Relaxed point defects in OAl2Si34C35 (Amm2)

Each is one defect in a periodic cell, named by the atoms that it adds and removes. Nearby atoms may have rearranged, and its site needn't be the most stable one. Unless it was free, the lattice is the bulk crystal's, which may come from another functional.

O in place of one Si atom (Al2C35O2Si33, charge -1, atomic moments summing to 0.5 μB), loosely relaxed in r2SCAN:
72
Lattice="0 0 -8.7332 -9.2515 0 0 0 9.2573 -4.3666" pbc="T T T"
Al -7.711 9.209 -12.018
Al -1.519 9.251 -12.031
C -4.641 4.638 -10.914
C -1.571 4.658 -10.925
C -7.713 7.628 -10.858
C -4.613 7.722 -10.909
C -1.531 7.664 -10.867
Si -0.031 4.658 -9.854
Si -6.185 4.618 -9.82
Si -3.101 4.644 -9.817
Si -6.171 7.691 -9.83
Si -3.053 7.726 -9.81
Si -0.002 7.696 -9.813
C -0.148 3.083 -8.838
C -6.151 9.242 -8.756
C -6.195 3.069 -8.741
C -3.135 3.107 -8.718
C -6.167 6.155 -8.72
C -3.09 6.181 -8.715
C -0.009 6.16 -8.708
Si -4.62 0.001 -7.667
Si -7.769 3.029 -7.699
Si -7.696 9.238 -7.659
Si -4.662 3.085 -7.631
Si -1.603 3.099 -7.625
Si -7.72 6.158 -7.641
Si -4.631 6.166 -7.641
Si -1.545 6.186 -7.628
C -4.63 1.538 -6.55
C -7.748 4.604 -6.588
C -4.626 7.705 -6.575
C -7.752 1.578 -6.543
C -1.53 1.607 -6.529
C -4.641 4.629 -6.546
C -1.558 4.651 -6.544
C -7.716 7.711 -6.536
C -1.521 7.742 -6.515
Si -6.192 1.541 -5.481
Si -3.068 1.557 -5.464
Si -0.009 1.563 -5.457
Si -6.19 4.622 -5.477
Si -3.098 4.643 -5.454
Si -0.014 4.612 -5.459
Si -6.154 7.72 -5.464
Si -3.1 7.74 -5.461
Si -9.24 7.653 -5.446
C -9.242 0.006 -4.358
C -6.166 3.094 -4.387
C -3.088 3.101 -4.363
C -0.004 6.139 -4.362
C -6.181 6.167 -4.373
C -3.095 6.189 -4.371
C -6.122 9.249 -4.42
C -3.04 0.037 -4.326
C -0.007 3.094 -4.347
O -9.232 8.901 -4.292
Si -4.613 0.011 -3.282
Si -7.71 3.089 -3.283
Si -4.631 3.098 -3.285
Si -1.545 3.139 -3.274
Si -7.715 6.158 -3.255
Si -4.631 6.181 -3.274
Si -1.556 6.193 -3.263
Si -1.474 0.054 -3.204
C -7.495 1.53 -2.336
C -4.603 1.565 -2.209
C -7.721 4.608 -2.18
C -1.516 1.687 -2.07
Si -6.141 1.524 -1.096
Si -3.112 1.564 -1.065
O -0.354 1.896 -1.071
C -3.118 0.013 -0.053

O in place of one Si atom (Al2C35O2Si33, charge -3, atomic moments summing to 0.6 μB), loosely relaxed in r2SCAN:
72
Lattice="0 0 -8.7332 -9.2515 0 0 0 9.2573 -4.3666" pbc="T T T"
C -7.722 7.665 -10.901
C -4.628 7.717 -10.94
C -1.537 7.66 -10.898
Si -6.186 7.71 -9.859
Si -3.073 7.709 -9.857
Si -6.18 4.616 -9.831
Si -3.076 4.615 -9.83
Si -0.001 4.602 -9.825
Si -0.002 7.696 -9.842
O -9.222 1.837 -9.034
C -6.167 9.238 -8.767
C -3.088 9.238 -8.767
C -0.002 9.245 -8.758
C -6.175 3.082 -8.736
C -3.077 3.082 -8.735
C -6.168 6.164 -8.745
C -3.089 6.164 -8.744
C -0.002 6.154 -8.721
C -9.246 3.171 -8.599
Si -4.63 0.005 -7.698
Al -1.496 0.037 -7.719
Al -7.771 0.053 -7.728
Si -4.627 3.079 -7.658
Si -4.629 6.171 -7.663
Si -7.693 3.128 -7.586
Si -1.556 3.124 -7.59
Si -7.708 6.174 -7.646
Si -1.547 6.174 -7.646
C -4.628 1.539 -6.569
C -4.627 4.638 -6.569
C -7.721 7.718 -6.554
C -4.63 7.704 -6.586
C -1.538 7.716 -6.555
C -7.72 1.612 -6.512
C -1.531 1.608 -6.517
C -7.687 4.675 -6.52
C -1.563 4.672 -6.524
Si -6.182 1.547 -5.473
Si -3.072 1.546 -5.475
Si -0.001 1.561 -5.459
Si -3.097 4.649 -5.458
Si -0.001 4.607 -5.453
Si -6.155 4.652 -5.455
Si -0.005 7.617 -5.487
Si -6.163 7.735 -5.472
Si -3.096 7.733 -5.474
C -6.154 3.114 -4.391
C -3.099 3.111 -4.392
C -0.002 3.089 -4.362
C -0.003 6.117 -4.373
C -6.162 6.187 -4.366
C -3.094 6.185 -4.369
O -0.009 8.788 -4.31
Si -7.724 0.022 -3.286
Si -4.628 0.013 -3.301
Si -1.533 0.022 -3.286
Si -7.711 3.06 -3.279
Si -4.626 3.088 -3.294
Si -1.542 3.059 -3.277
Si -7.713 6.167 -3.265
Si -4.627 6.182 -3.277
Si -1.544 6.165 -3.264
C -7.566 1.536 -2.322
C -1.688 1.535 -2.319
C -4.628 1.566 -2.207
C -7.71 4.608 -2.196
C -4.627 4.631 -2.186
C -1.546 4.609 -2.194
Si -6.201 1.538 -1.131
Si -3.056 1.537 -1.13
C -6.136 0.009 -0.073
C -3.124 0.006 -0.074

C in place of one Al atom (AlC36OSi34, charge +1), loosely relaxed in r2SCAN:
72
Lattice="0 0 -8.7332 -9.2515 0 0 0 9.2573 -4.3666" pbc="T T T"
C -6.353 9.255 -12.896
C -7.651 7.938 -11.032
C -7.707 4.679 -10.928
C -4.605 7.707 -10.913
C -1.508 7.664 -10.9
Si -9.234 7.762 -9.851
Si -9.246 4.627 -9.837
Si -6.167 4.643 -9.835
Si -3.081 4.623 -9.826
Si -6.115 7.741 -9.808
Si -3.05 7.707 -9.825
C -9.226 6.183 -8.754
C -9.25 3.033 -8.737
C -6.158 3.104 -8.735
C -3.08 3.086 -8.732
C -6.182 6.187 -8.745
C -3.093 6.171 -8.73
Al -1.572 0.001 -7.668
Si -7.687 3.017 -7.672
Si -1.545 6.179 -7.661
Si -4.602 0.001 -7.603
Si -4.613 3.095 -7.642
Si -1.54 3.088 -7.63
Si -7.712 6.153 -7.643
Si -4.638 6.181 -7.634
C -7.307 -0.001 -7.351
C -7.643 1.32 -6.658
C -7.708 4.578 -6.56
C -4.629 4.632 -6.552
C -1.534 4.648 -6.561
C -1.574 7.718 -6.565
C -4.603 1.549 -6.545
C -1.505 1.595 -6.534
C -7.732 7.725 -6.527
C -4.675 7.723 -6.526
Si -9.232 1.497 -5.483
Si -3.049 1.55 -5.459
Si -9.247 4.631 -5.47
Si -6.167 4.615 -5.467
Si -3.081 4.635 -5.46
Si -3.123 7.715 -5.458
Si -0.046 7.706 -5.518
Si -6.113 1.519 -5.439
Si -6.215 7.709 -5.396
C -3.092 -0.001 -4.368
C 0 0 -4.353
C -9.225 3.075 -4.386
C -6.18 3.071 -4.377
C -3.093 3.085 -4.363
C -6.158 6.153 -4.369
C -3.08 6.172 -4.366
C 0 6.225 -4.372
C -6.161 0.001 -4.348
Si -7.712 0 -3.273
Si -4.629 0.001 -3.252
Si -1.559 0 -3.287
Si -7.711 3.105 -3.276
Si -4.638 3.077 -3.267
Si -1.544 3.08 -3.293
Si -7.688 6.241 -3.306
Si -4.613 6.162 -3.275
Si -1.54 6.171 -3.264
C -7.732 1.53 -2.16
C -4.676 1.534 -2.157
C -1.574 1.54 -2.198
C -4.627 4.625 -2.185
C -1.533 4.61 -2.193
Si -0.045 1.552 -1.151
Si -3.123 1.543 -1.091
Si -6.214 1.548 -1.029
O -0.19 0 -0.28
C -3.189 0 -0.058

Al in place of one O atom (Al3C35Si34, charge +1), loosely relaxed in r2SCAN:
72
Lattice="0 0 -8.7332 -9.2515 0 0 0 9.2573 -4.3666" pbc="T T T"
C -7.696 4.615 -10.906
C -4.626 4.632 -10.916
C -1.543 4.609 -10.904
C -7.743 7.653 -10.911
C -4.625 7.717 -10.929
C -1.542 7.585 -10.825
Si -6.162 4.622 -9.827
Si -3.087 4.627 -9.827
Si -9.241 4.695 -9.824
Si -9.236 7.686 -9.813
Si -6.194 7.711 -9.845
Si -3.108 7.661 -9.804
C -6.16 6.16 -8.753
C -6.161 3.085 -8.734
C -3.083 3.09 -8.729
C -9.237 3.238 -8.693
C -3.096 6.143 -8.715
C -9.242 6.195 -8.705
Si -1.542 9.254 -7.764
Al -7.731 0.006 -7.685
Si -4.648 -0.001 -7.652
Si -4.637 6.145 -7.657
Si -7.689 6.156 -7.657
Si -1.536 6.158 -7.654
Si -7.692 3.12 -7.618
Si -4.633 3.09 -7.641
Si -1.54 3.121 -7.627
Al -1.768 0.007 -7.276
C -4.625 1.541 -6.562
C -7.669 7.689 -6.577
C -4.634 7.696 -6.593
C -1.554 7.724 -6.578
C -7.741 1.608 -6.541
C -1.54 1.678 -6.452
C -7.697 4.647 -6.538
C -4.625 4.625 -6.547
C -1.542 4.652 -6.539
Si -6.194 1.548 -5.478
Si -9.242 4.566 -5.455
Si -6.163 4.635 -5.459
Si -3.085 4.631 -5.461
Si -9.137 7.442 -5.46
Si -3.154 7.639 -5.494
Si -6.148 7.707 -5.473
Si -9.233 1.571 -5.445
Si -3.108 1.596 -5.436
Al -1.18 9.25 -5.243
C -3.045 9.256 -4.457
C -9.24 0 -4.39
C -6.185 0.001 -4.378
C -3.101 0 -4.397
C -6.161 3.094 -4.383
C -6.163 6.174 -4.369
C -3.085 6.167 -4.363
C -9.239 3.062 -4.334
C -3.093 3.111 -4.344
C -9.242 6.023 -4.327
Si -7.717 0 -3.271
Si -4.642 0.001 -3.297
Si -7.689 3.104 -3.287
Si -4.637 3.113 -3.289
Si -1.532 3.101 -3.281
Si -7.694 6.143 -3.254
Si -1.542 6.141 -3.262
Si -4.634 6.168 -3.275
C -1.543 1.528 -2.197
C -7.673 1.568 -2.198
C -4.632 1.562 -2.225
Si -6.146 1.551 -1.104
Si -3.15 1.617 -1.124
Si -9.132 1.808 -1.066
C -6.109 -0.001 -0.084

Al in place of one O atom (Al3C35Si34, charge +3), relaxed in r2SCAN:
72
Lattice="0 0 -8.7332 -9.2515 0 0 0 9.2573 -4.3666" pbc="T T T"
Al -7.61 9.256 -11.939
C -7.696 4.617 -10.908
C -4.625 4.637 -10.907
C -1.542 4.613 -10.903
C -7.73 7.636 -10.884
C -4.62 7.714 -10.922
C -1.54 7.582 -10.825
Si -6.158 4.623 -9.821
Si -3.09 4.635 -9.823
Si -9.241 4.675 -9.836
Si -9.236 7.678 -9.818
Si -6.173 7.705 -9.826
Si -3.109 7.665 -9.798
C -9.232 9.255 -8.764
C -9.244 3.132 -8.709
C -6.163 3.085 -8.734
C -3.089 3.102 -8.724
C -9.24 6.166 -8.703
C -6.152 6.159 -8.741
C -3.091 6.155 -8.704
Si -7.678 6.134 -7.67
Si -1.539 6.128 -7.664
Si -4.655 0.001 -7.632
Si -7.682 3.102 -7.622
Si -4.637 3.093 -7.633
Si -1.555 3.108 -7.628
Si -4.633 6.141 -7.644
Al -1.804 0.002 -7.253
C -4.622 1.545 -6.556
C -7.659 7.708 -6.585
C -4.638 7.695 -6.589
C -7.731 1.62 -6.519
C -1.539 1.678 -6.458
C -7.698 4.641 -6.544
C -4.626 4.62 -6.54
C -1.54 4.647 -6.539
C -1.533 7.732 -6.544
Si -9.131 7.408 -5.593
Si -6.175 1.555 -5.462
Si -9.242 4.586 -5.47
Si -6.16 4.634 -5.456
Si -3.088 4.623 -5.457
Si -3.192 7.619 -5.472
Si -6.142 7.706 -5.458
Si -9.235 1.581 -5.449
Si -3.109 1.594 -5.432
Al -1.331 9.255 -5.291
C -6.167 0.001 -4.379
C -3.097 0.001 -4.388
C -6.154 3.098 -4.374
C -6.164 6.172 -4.367
C -3.089 6.156 -4.357
C -9.24 3.089 -4.33
C -3.092 3.102 -4.337
C -9.243 6.122 -4.331
Si -1.534 0.001 -3.424
Si -7.699 0 -3.305
Si -4.637 0.001 -3.288
Si -7.678 3.126 -3.301
Si -4.636 3.119 -3.277
Si -1.539 3.135 -3.297
Si -7.681 6.156 -3.253
Si -4.637 6.165 -3.266
Si -1.555 6.152 -3.259
C -7.664 1.547 -2.216
C -1.529 1.527 -2.177
C -4.64 1.565 -2.222
Si -9.137 1.846 -1.231
Si -6.143 1.553 -1.091
Si -3.192 1.639 -1.106
C -6.105 0 -0.076
C -3.087 0.001 -0.078

Al in place of one O atom (Al3C35Si34, charge -1), loosely relaxed in r2SCAN:
72
Lattice="0 0 -8.7332 -9.2515 0 0 0 9.2573 -4.3666" pbc="T T T"
Si -4.674 9.255 -12.038
C -4.625 4.631 -10.916
C -7.755 7.661 -10.912
C -4.636 7.716 -10.928
C -1.575 7.562 -10.779
Si -6.209 7.713 -9.864
Si -6.16 4.619 -9.831
Si -3.085 4.626 -9.821
Si -9.244 4.676 -9.824
Si -3.113 7.667 -9.797
Si 0 7.68 -9.812
C -6.153 6.154 -8.765
C -6.177 9.256 -8.758
C -6.162 3.081 -8.737
C -3.079 3.083 -8.726
C -9.231 3.202 -8.716
C -3.106 6.139 -8.703
C -9.243 6.181 -8.703
C -3.1 9.255 -8.74
Al -7.972 0.006 -7.772
Si -7.678 6.142 -7.678
Si -4.638 6.148 -7.65
Si -4.642 9.256 -7.655
Si -1.536 9.254 -7.708
Si -7.703 3.098 -7.623
Si -4.631 3.084 -7.642
Si -1.531 3.091 -7.624
Si -1.54 6.169 -7.641
Al -1.627 0.006 -7.275
C -4.637 1.538 -6.561
C -4.624 4.627 -6.552
C -7.624 7.662 -6.635
C -4.628 7.696 -6.58
C -7.759 1.597 -6.539
C -7.693 4.639 -6.548
C -1.542 4.647 -6.546
C -1.549 7.73 -6.549
C -1.577 1.694 -6.397
Si -6.21 1.543 -5.496
Si -9.245 4.579 -5.459
Si -6.158 4.641 -5.467
Si -3.084 4.629 -5.458
Si -9.083 7.484 -5.514
Si -6.153 7.726 -5.472
Si -3.137 7.673 -5.473
Si -9.25 1.576 -5.44
Si -3.115 1.589 -5.424
C -9.246 0 -4.377
C -6.15 3.108 -4.404
C -9.235 6.053 -4.35
C -6.164 6.179 -4.372
C -3.081 6.168 -4.363
C -3.085 9.249 -4.431
C -9.243 3.078 -4.335
C -3.107 3.116 -4.339
Si -7.705 0.003 -3.282
Si -7.676 3.121 -3.313
Si -4.638 3.111 -3.286
Si -1.541 3.092 -3.268
Si -7.703 6.162 -3.256
Si -4.632 6.173 -3.275
Si -1.534 6.16 -3.257
C -7.618 1.603 -2.272
C -1.549 1.536 -2.178
C -4.626 1.56 -2.214
C -7.696 4.622 -2.18
C -1.543 4.611 -2.175
Si -6.154 1.536 -1.106
Si -3.13 1.587 -1.108
Si -9.073 1.771 -1.147
Al -1.029 0.007 -0.715
C -6.193 0.005 -0.063

Al in place of one O atom (Al3C35Si34, charge +2, atomic moments summing to 0.5 μB), loosely relaxed in r2SCAN:
72
Lattice="0 0 -8.7332 -9.2515 0 0 0 9.2573 -4.3666" pbc="T T T"
C -7.698 4.614 -10.907
C -4.625 4.635 -10.912
C -1.541 4.611 -10.903
C -7.735 7.643 -10.898
C -4.622 7.715 -10.926
C -1.54 7.584 -10.827
Si -6.161 4.622 -9.826
Si -3.087 4.63 -9.826
Si -9.242 4.684 -9.827
Si -9.235 7.682 -9.815
Si -6.183 7.708 -9.835
Si -3.108 7.661 -9.8
C -6.163 3.085 -8.735
C -3.087 3.096 -8.727
C -9.24 3.185 -8.702
C -3.093 6.148 -8.709
C -9.241 6.182 -8.703
C -6.156 6.159 -8.749
Si -7.682 6.146 -7.664
Si -4.636 6.142 -7.652
Si -1.537 6.144 -7.658
Al -7.66 0.002 -7.62
Si -4.652 0 -7.642
Si -7.688 3.113 -7.621
Si -4.636 3.092 -7.638
Si -1.546 3.116 -7.629
Al -1.8 0.005 -7.259
C -4.622 1.543 -6.559
C -7.665 7.697 -6.581
C -4.636 7.695 -6.592
C -1.546 7.728 -6.56
C -7.734 1.617 -6.531
C -1.54 1.679 -6.457
C -7.699 4.645 -6.541
C -4.625 4.622 -6.545
C -1.54 4.65 -6.539
Si -6.183 1.551 -5.469
Si -9.242 4.576 -5.46
Si -6.162 4.635 -5.458
Si -3.086 4.628 -5.459
Si -9.137 7.431 -5.526
Si -3.173 7.629 -5.484
Si -6.144 7.706 -5.467
Si -9.234 1.577 -5.447
Si -3.108 1.598 -5.433
Al -1.253 9.252 -5.264
C -9.237 -0.001 -4.394
C -6.177 0.001 -4.377
C -3.098 0 -4.394
C -6.158 3.097 -4.38
C -6.164 6.174 -4.369
C -3.087 6.162 -4.36
C -9.24 3.074 -4.331
C -3.092 3.108 -4.34
C -9.241 6.07 -4.331
Si -1.537 -0.001 -3.409
Si -7.709 0 -3.287
Si -4.639 0.001 -3.293
Si -7.683 3.113 -3.294
Si -4.637 3.116 -3.283
Si -1.536 3.117 -3.287
Si -7.688 6.146 -3.254
Si -1.547 6.145 -3.261
Si -4.636 6.166 -3.271
C -1.539 1.529 -2.188
C -7.669 1.559 -2.207
C -4.636 1.563 -2.224
Si -6.145 1.552 -1.099
Si -3.171 1.628 -1.116
Si -9.139 1.819 -1.15
C -6.106 -0.001 -0.08
C -3.065 0 -0.086

Al in place of one O atom (Al3C35Si34, charge -2, atomic moments summing to 0.4 μB), loosely relaxed in r2SCAN:
72
Lattice="0 0 -8.7332 -9.2515 0 0 0 9.2573 -4.3666" pbc="T T T"
C -4.628 4.637 -10.915
C -4.626 7.712 -10.918
C -7.682 7.581 -10.807
C -1.572 7.573 -10.793
Si -6.164 4.616 -9.83
Si -3.091 4.615 -9.831
Si -0.001 4.669 -9.829
Si -6.156 7.672 -9.799
Si -3.102 7.664 -9.79
Si 0 7.687 -9.811
C -6.169 3.075 -8.739
C -3.083 3.072 -8.738
C 0.001 3.184 -8.732
C -6.134 6.126 -8.727
C -3.124 6.119 -8.726
C -0.001 6.17 -8.718
Si -4.631 0.002 -7.678
Si -7.687 6.144 -7.679
Si -1.568 6.142 -7.677
Si -7.71 3.091 -7.632
Si -4.627 3.08 -7.646
Si -1.541 3.089 -7.632
Si -4.628 6.144 -7.633
Al -7.477 0.003 -7.389
Al -1.826 0.003 -7.335
C -4.626 1.547 -6.551
C -7.703 4.639 -6.554
C -1.552 4.637 -6.556
C -7.657 7.669 -6.643
C -4.628 7.698 -6.573
C -1.598 7.666 -6.642
C -4.627 4.623 -6.549
C -7.683 1.673 -6.434
C -1.574 1.683 -6.42
Si -9.25 7.468 -5.651
Si -6.164 4.643 -5.465
Si -3.091 4.646 -5.466
Si -0.002 4.586 -5.464
Si -6.17 7.725 -5.478
Si -3.085 7.722 -5.479
Si -6.155 1.587 -5.429
Si -3.103 1.594 -5.421
Si 0 1.568 -5.442
C -6.16 0 -4.375
C -3.094 -0.001 -4.373
C -0.002 -0.001 -4.378
C -6.135 3.135 -4.363
C -3.122 3.14 -4.359
C -0.002 6.072 -4.37
C -6.17 6.185 -4.373
C -3.084 6.186 -4.372
Al -0.056 9.254 -4.397
C -0.001 3.086 -4.349
Si -7.711 0.001 -3.294
Si -4.627 0.001 -3.277
Si -1.545 0 -3.29
Si -7.687 3.117 -3.311
Si -4.629 3.116 -3.268
Si -1.567 3.118 -3.307
Si -7.711 6.168 -3.267
Si -4.627 6.18 -3.28
Si -1.543 6.167 -3.266
C -7.655 1.592 -2.273
C -1.599 1.596 -2.27
C -4.626 1.562 -2.209
C -7.704 4.62 -2.186
C -1.549 4.621 -2.186
Si -9.246 1.789 -1.278
Si -6.168 1.538 -1.111
Si -3.085 1.537 -1.111
C -6.109 0.004 -0.066
C -3.148 -0.001 -0.065

Al in place of one C atom (Al3C34OSi34, charge -1), relaxed in r2SCAN:
72
Lattice="0 0 -8.7332 -9.2515 0 0 0 9.2573 -4.3666" pbc="T T T"
C -4.623 4.643 -10.914
C -7.721 7.663 -10.89
C -4.624 7.725 -10.921
C -1.527 7.663 -10.89
Si -9.244 4.813 -10.005
Si -6.165 4.625 -9.828
Si -3.081 4.623 -9.827
Si -9.25 7.721 -9.83
Si -6.168 7.699 -9.839
Si -3.08 7.699 -9.839
C -6.102 3.086 -8.74
C -3.146 3.083 -8.738
Al 0 3.052 -8.668
C -9.249 6.215 -8.718
C -6.162 6.158 -8.734
C -3.084 6.157 -8.734
C -6.137 9.217 -8.734
C -3.112 9.216 -8.735
Si -4.624 0.008 -7.671
Si -7.686 9.228 -7.701
Si -1.563 9.226 -7.7
Al -7.66 0.022 -7.62
Al -1.591 0.023 -7.618
Si -4.624 3.081 -7.641
Si -7.699 6.156 -7.646
Si -4.623 6.157 -7.645
Si -1.548 6.155 -7.646
Si -4.624 9.238 -7.637
Si -7.461 3.103 -7.435
Si -1.787 3.1 -7.431
C -7.704 7.715 -6.561
C -4.624 7.696 -6.574
C -1.545 7.714 -6.561
C -4.624 1.536 -6.543
C -4.623 4.629 -6.537
C -7.655 4.7 -6.461
C -1.593 4.7 -6.458
C -7.676 1.56 -6.423
C -1.574 1.559 -6.418
Si 0.001 7.602 -5.545
Si -6.143 7.729 -5.471
Si -3.106 7.73 -5.471
Si -6.145 1.523 -5.418
Si -3.104 1.522 -5.415
Si -9.25 1.57 -5.436
Si -9.249 4.632 -5.446
Si -6.136 4.665 -5.412
Si -3.11 4.665 -5.41
O 0.001 9.084 -4.541
C -9.25 0.003 -4.379
C -6.147 3.094 -4.353
C -9.25 6.191 -4.365
C -6.135 6.217 -4.363
C -3.113 6.216 -4.362
C -9.25 3.107 -4.343
C -3.101 3.094 -4.349
Si -7.7 3.093 -3.286
Si -4.624 3.1 -3.262
Si -1.548 3.092 -3.283
Si -7.673 6.202 -3.295
Si -4.625 6.198 -3.261
Si -1.574 6.201 -3.292
C -7.664 1.483 -2.264
C -1.585 1.482 -2.261
C -7.652 4.665 -2.26
C -1.593 4.664 -2.255
C -4.625 1.555 -2.21
Si -9.25 1.367 -1.306
Si -6.152 1.543 -1.103
Si -3.098 1.542 -1.103
C -6.126 0.01 -0.068
C -3.123 0.01 -0.067

Si in place of one O atom (Al2C35Si35, charge +2), loosely relaxed in r2SCAN:
72
Lattice="0 0 -8.7332 -9.2515 0 0 0 9.2573 -4.3666" pbc="T T T"
Si -4.634 9.251 -11.993
C -7.744 7.652 -10.908
C -4.623 7.708 -10.93
C -1.545 7.565 -10.824
Si -6.17 4.634 -9.834
Si -3.104 4.607 -9.847
Si -9.237 4.703 -9.836
Si -3.119 7.637 -9.795
Si -9.241 7.686 -9.813
Si -6.191 7.708 -9.833
C -3.103 9.246 -8.767
C -6.159 3.094 -8.737
C -3.079 3.073 -8.74
C -9.231 3.234 -8.693
C -3.126 6.105 -8.746
C -9.248 6.182 -8.719
C -6.174 6.163 -8.744
Si -4.644 6.135 -7.657
Si -1.571 6.098 -7.71
Si -7.704 6.164 -7.654
Si -4.644 9.248 -7.666
Si -1.547 9.188 -7.745
Al -7.589 0.031 -7.567
Si -7.682 3.136 -7.616
Si -4.626 3.09 -7.646
Si -1.545 3.109 -7.627
Al -1.852 0.005 -7.176
C -1.618 7.628 -6.685
C -4.613 1.543 -6.559
C -7.712 7.715 -6.566
C -4.653 7.691 -6.596
C -7.731 1.64 -6.521
C -4.623 4.613 -6.543
C -1.547 4.631 -6.55
C -7.7 4.658 -6.535
C -1.543 1.688 -6.435
Si -0.045 7.489 -5.607
Si -6.181 1.558 -5.461
Si -6.163 4.638 -5.458
Si -3.08 4.624 -5.459
Si 0 4.599 -5.464
Si -3.127 7.62 -5.546
Si -6.166 7.705 -5.477
Si -9.237 1.58 -5.436
Si -3.108 1.596 -5.414
C -2.955 9.238 -4.498
C -9.247 0.003 -4.391
C -6.187 0.004 -4.378
C -6.153 3.096 -4.376
C -0.017 6.116 -4.364
C -6.172 6.179 -4.376
C -3.092 6.166 -4.374
C -9.233 3.085 -4.328
C -3.085 3.097 -4.319
Si -7.724 0.002 -3.282
Si -7.679 3.12 -3.292
Si -4.635 3.109 -3.278
Si -1.516 3.105 -3.282
Si -1.556 6.141 -3.278
Si -7.709 6.168 -3.286
Si -4.639 6.164 -3.289
C -7.666 1.563 -2.188
C -4.62 1.552 -2.222
C -7.703 4.631 -2.193
C -4.637 4.63 -2.193
C -1.542 4.598 -2.174
C -1.506 1.438 -2.147
Si -6.127 1.561 -1.097
Si -3.138 1.598 -1.126
Si -9.116 1.876 -1.117
Si -1.039 0.116 -0.647
C -6.069 0.003 -0.08

Si in place of one O atom (Al2C35Si35, charge +4), loosely relaxed in r2SCAN:
72
Lattice="0 0 -8.7332 -9.2515 0 0 0 9.2573 -4.3666" pbc="T T T"
Al -7.518 9.256 -11.875
C -7.7 4.617 -10.906
C -4.628 4.64 -10.903
C -1.544 4.61 -10.9
C -7.721 7.628 -10.876
C -4.611 7.713 -10.923
C -1.535 7.588 -10.837
Si -6.163 4.623 -9.818
Si -3.094 4.637 -9.823
Si -9.242 4.671 -9.837
Si -9.233 7.675 -9.822
Si -6.165 7.701 -9.816
Si -3.101 7.67 -9.806
C -9.23 9.254 -8.768
C -9.25 3.119 -8.706
C -6.166 3.086 -8.731
C -3.092 3.105 -8.722
C -9.242 6.168 -8.7
C -6.154 6.159 -8.733
C -3.092 6.162 -8.704
Si -7.682 6.135 -7.662
Si -1.542 6.109 -7.679
Si -4.642 0.001 -7.613
Si -7.682 3.102 -7.621
Si -4.641 3.095 -7.63
Si -1.557 3.108 -7.628
Si -4.636 6.138 -7.642
Al -1.732 0.002 -7.301
C -4.614 1.546 -6.555
C -7.673 7.719 -6.57
C -4.648 7.694 -6.59
C -7.724 1.627 -6.511
C -1.535 1.671 -6.468
C -7.702 4.64 -6.542
C -4.628 4.618 -6.537
C -1.542 4.651 -6.537
C -1.542 7.767 -6.529
Si -9.144 7.418 -5.585
Si -9.233 1.582 -5.453
Si -9.242 4.589 -5.47
Si -6.165 4.633 -5.453
Si -3.092 4.621 -5.458
Si -3.214 7.598 -5.478
Si -6.146 7.702 -5.453
Si -6.167 1.558 -5.45
Si -3.103 1.589 -5.44
Si -1.399 9.256 -5.363
C -6.168 0 -4.375
C -3.103 0.001 -4.392
C -6.157 3.098 -4.366
C -6.166 6.172 -4.366
C -3.092 6.154 -4.357
C -9.243 3.086 -4.326
C -3.094 3.096 -4.337
C -9.249 6.133 -4.33
Si -1.537 0 -3.46
Si -7.701 0 -3.304
Si -4.641 0.002 -3.287
Si -7.682 3.125 -3.293
Si -4.639 3.122 -3.275
Si -1.543 3.155 -3.312
Si -7.68 6.154 -3.252
Si -4.641 6.163 -3.264
Si -1.557 6.152 -3.261
C -7.678 1.533 -2.2
C -1.538 1.495 -2.162
C -4.649 1.566 -2.223
Si -9.151 1.839 -1.226
Si -6.147 1.557 -1.085
Si -3.214 1.663 -1.111
C -6.074 0 -0.073
C -3.048 0.002 -0.119

Si in place of one O atom (Al2C35Si35, charge -2), relaxed in r2SCAN:
72
Lattice="0 0 -8.7332 -9.2515 0 0 0 9.2573 -4.3666" pbc="T T T"
C -4.629 4.637 -10.914
C -4.628 7.716 -10.915
C -7.685 7.597 -10.809
C -1.571 7.597 -10.808
Si -6.167 4.616 -9.828
Si -3.09 4.616 -9.829
Si -0.003 4.659 -9.826
Si -6.161 7.676 -9.799
Si -3.096 7.676 -9.799
Si -0.003 7.692 -9.814
C -6.17 3.075 -8.738
C -3.086 3.074 -8.738
C -0.002 3.155 -8.734
C -6.14 6.129 -8.726
C -3.118 6.129 -8.727
C -0.003 6.165 -8.717
Si -4.628 0.001 -7.688
Si -7.69 6.149 -7.671
Si -1.567 6.148 -7.671
Si -7.71 3.083 -7.629
Si -4.628 3.076 -7.643
Si -1.546 3.082 -7.629
Si -4.628 6.146 -7.636
Al -7.474 0.002 -7.452
Al -1.783 0.001 -7.451
C -7.706 4.639 -6.554
C -1.55 4.638 -6.555
C -7.673 7.676 -6.625
C -4.63 7.694 -6.578
C -1.586 7.674 -6.623
C -4.628 1.544 -6.549
C -4.628 4.623 -6.548
C -7.685 1.661 -6.441
C -1.572 1.66 -6.44
Si -0.004 7.532 -5.609
Si -6.167 4.643 -5.462
Si -3.09 4.643 -5.462
Si -0.003 4.598 -5.46
Si -6.165 7.731 -5.472
Si -3.094 7.73 -5.472
Si -6.16 1.583 -5.432
Si -3.096 1.583 -5.431
Si -0.003 1.565 -5.447
C -6.162 0 -4.372
C -3.095 0 -4.371
C -0.003 0 -4.376
C -6.14 3.131 -4.36
C -3.117 3.13 -4.36
C -0.004 6.103 -4.369
C -6.171 6.185 -4.371
C -3.087 6.184 -4.371
C -0.003 3.092 -4.349
Si -7.712 0.001 -3.293
Si -4.629 0.001 -3.278
Si -1.546 0 -3.291
Si -7.69 3.112 -3.304
Si -4.629 3.113 -3.27
Si -1.567 3.112 -3.302
Si -7.711 6.176 -3.263
Si -4.628 6.184 -3.276
Si -1.547 6.176 -3.263
C -7.671 1.584 -2.258
C -1.586 1.586 -2.255
C -4.629 1.565 -2.213
C -7.707 4.62 -2.185
C -1.549 4.62 -2.186
Si -0.001 1.727 -1.241
Si -6.164 1.53 -1.105
Si -3.093 1.529 -1.106
C -6.074 0.004 -0.067
C -3.182 -0.001 -0.068
Si -0.002 0 -0.005
